Relaxed surfaces of NiWO4 (P2/c)

Miller indices refer to the conventional cell with roughly a = 4.6 Å, b = 5.7 Å, c = 4.9 Å, beta = 90.0°. A slab's termination, or an adsorbate's site, needn't be the most stable one. Unless it was free, the lattice is the bulk crystal's, which may come from another functional.

A (010) slab (8 Ni, 32 O and 8 W atoms), relaxed in r2SCAN:
48
Lattice="4.9005 0 0 -0.0272 9.16 0 0 0 24.6796" pbc="T T F"
O 4.558 1.164 7.369
O 2.779 3.416 7.369
O 4.544 5.744 7.369
O 2.766 7.996 7.369
Ni 1.225 0 7.754
Ni 1.212 4.58 7.754
W 3.669 2.29 8.429
W 3.655 6.87 8.429
O 2.132 1.252 8.905
O 0.304 3.328 8.905
O 2.119 5.832 8.905
O 0.291 7.908 8.905
O 4.568 1.288 10.117
O 2.769 3.292 10.117
O 4.555 5.868 10.117
O 2.756 7.872 10.117
W 1.218 2.29 10.545
W 1.205 6.87 10.545
Ni 3.675 0 11.44
Ni 3.662 4.58 11.44
O 1.98 1.102 11.661
O 0.457 3.478 11.661
O 1.966 5.682 11.661
O 0.443 8.058 11.661
O 4.43 1.102 13.018
O 2.907 3.478 13.018
O 4.417 5.682 13.018
O 2.893 8.058 13.018
Ni 1.225 0 13.24
Ni 1.212 4.58 13.24
W 3.669 2.29 14.134
W 3.655 6.87 14.134
O 2.118 1.288 14.563
O 0.319 3.292 14.563
O 2.104 5.868 14.563
O 0.305 7.872 14.563
O 4.583 1.252 15.774
O 2.755 3.328 15.774
O 4.569 5.832 15.774
O 2.741 7.908 15.774
W 1.218 2.29 16.251
W 1.205 6.87 16.251
Ni 3.675 0 16.925
Ni 3.662 4.58 16.925
O 2.108 1.164 17.31
O 0.329 3.416 17.31
O 2.094 5.744 17.31
O 0.316 7.996 17.31

A (010) slab with CO added as an adsorbate (1 C, 8 Ni, 33 O and 8 W atoms), relaxed in r2SCAN with the first 30 atoms held:
50
Lattice="4.9005 0 0 -0.0272 9.16 0 0 0 24.6796" pbc="T T F"
O 4.558 1.164 6.119
O 2.779 3.416 6.119
O 4.544 5.744 6.119
O 2.766 7.996 6.119
Ni 1.225 0 6.504
Ni 1.212 4.58 6.504
W 3.669 2.29 7.179
W 3.655 6.87 7.179
O 2.132 1.252 7.655
O 0.304 3.328 7.655
O 2.119 5.832 7.655
O 0.291 7.908 7.655
O 4.568 1.288 8.867
O 2.769 3.292 8.867
O 4.555 5.868 8.867
O 2.756 7.872 8.867
W 1.218 2.29 9.295
W 1.205 6.87 9.295
Ni 3.675 0 10.19
Ni 3.662 4.58 10.19
O 1.98 1.102 10.411
O 0.457 3.478 10.411
O 1.966 5.682 10.411
O 0.443 8.058 10.411
O 4.43 1.102 11.768
O 2.907 3.478 11.768
O 4.417 5.682 11.768
O 2.893 8.058 11.768
Ni 1.225 0 11.99
Ni 1.212 4.58 11.99
W 3.691 2.307 12.883
W 3.633 6.859 12.887
O 2.14 1.286 13.308
O 0.346 3.291 13.304
O 2.081 5.863 13.312
O 0.283 7.871 13.309
O 4.608 1.259 14.532
O 2.802 3.324 14.52
O 2.718 7.912 14.505
O 4.532 5.818 14.558
W 1.264 2.268 14.98
W 1.165 6.884 14.989
Ni 3.65 9.15 15.649
Ni 3.655 4.551 15.799
O 2.145 1.158 16.068
O 0.459 3.43 16.054
O 2.057 5.807 16.076
O 0.298 8.019 16.059
C 3.088 3.754 17.498
O 2.82 3.378 18.524

A (010) slab with CO added as an adsorbate (1 C, 8 Ni, 33 O and 8 W atoms), relaxed in r2SCAN with the first 30 atoms held:
50
Lattice="4.9005 0 0 -0.0272 9.16 0 0 0 24.6796" pbc="T T F"
O 4.558 1.164 6.119
O 2.779 3.416 6.119
O 4.544 5.744 6.119
O 2.766 7.996 6.119
Ni 1.225 0 6.504
Ni 1.212 4.58 6.504
W 3.669 2.29 7.179
W 3.655 6.87 7.179
O 2.132 1.252 7.655
O 0.304 3.328 7.655
O 2.119 5.832 7.655
O 0.291 7.908 7.655
O 4.568 1.288 8.867
O 2.769 3.292 8.867
O 4.555 5.868 8.867
O 2.756 7.872 8.867
W 1.218 2.29 9.295
W 1.205 6.87 9.295
Ni 3.675 0 10.19
Ni 3.662 4.58 10.19
O 1.98 1.102 10.411
O 0.457 3.478 10.411
O 1.966 5.682 10.411
O 0.443 8.058 10.411
O 4.43 1.102 11.768
O 2.907 3.478 11.768
O 4.417 5.682 11.768
O 2.893 8.058 11.768
Ni 1.225 0 11.99
Ni 1.212 4.58 11.99
W 3.674 2.295 12.884
W 3.651 6.868 12.885
O 2.123 1.287 13.312
O 0.326 3.291 13.31
O 2.099 5.866 13.312
O 0.301 7.871 13.312
O 4.59 1.251 14.524
O 2.769 3.324 14.528
O 4.562 5.827 14.529
O 2.736 7.908 14.519
W 1.231 2.282 14.993
W 1.197 6.869 14.996
Ni 3.666 4.574 15.709
Ni 3.65 9.156 15.667
O 2.115 1.16 16.064
O 0.36 3.417 16.055
O 2.089 5.755 16.061
O 0.312 7.997 16.06
O 2.948 3.673 17.973
C 2.152 3.351 18.706

A (010) slab with H2O added as an adsorbate (2 H, 8 Ni, 33 O and 8 W atoms), relaxed in r2SCAN with the first 30 atoms held:
51
Lattice="4.9005 0 0 -0.0272 9.16 0 0 0 24.6796" pbc="T T F"
O 4.558 1.164 6.119
O 2.779 3.416 6.119
O 4.544 5.744 6.119
O 2.766 7.996 6.119
Ni 1.225 0 6.504
Ni 1.212 4.58 6.504
W 3.669 2.29 7.179
W 3.655 6.87 7.179
O 2.132 1.252 7.655
O 0.304 3.328 7.655
O 2.119 5.832 7.655
O 0.291 7.908 7.655
O 4.568 1.288 8.867
O 2.769 3.292 8.867
O 4.555 5.868 8.867
O 2.756 7.872 8.867
W 1.218 2.29 9.295
W 1.205 6.87 9.295
Ni 3.675 0 10.19
Ni 3.662 4.58 10.19
O 1.98 1.102 10.411
O 0.457 3.478 10.411
O 1.966 5.682 10.411
O 0.443 8.058 10.411
O 4.43 1.102 11.768
O 2.907 3.478 11.768
O 4.417 5.682 11.768
O 2.893 8.058 11.768
Ni 1.225 0 11.99
Ni 1.212 4.58 11.99
W 3.683 2.297 12.889
W 3.64 6.856 12.882
O 2.136 1.285 13.308
O 0.337 3.296 13.313
O 2.082 5.871 13.309
O 0.286 7.881 13.312
O 4.599 1.255 14.512
O 2.777 3.338 14.547
O 4.537 5.832 14.512
O 2.715 7.903 14.531
W 1.25 2.289 14.993
W 1.166 6.882 14.976
Ni 3.666 0.016 15.647
Ni 3.666 4.602 15.793
O 2.117 1.144 16.058
O 0.367 3.374 16.083
O 1.994 5.742 16.067
O 0.263 7.976 16.084
H 4.411 6.45 17.39
H 0.437 5.231 17.451
O 4.401 5.486 17.498
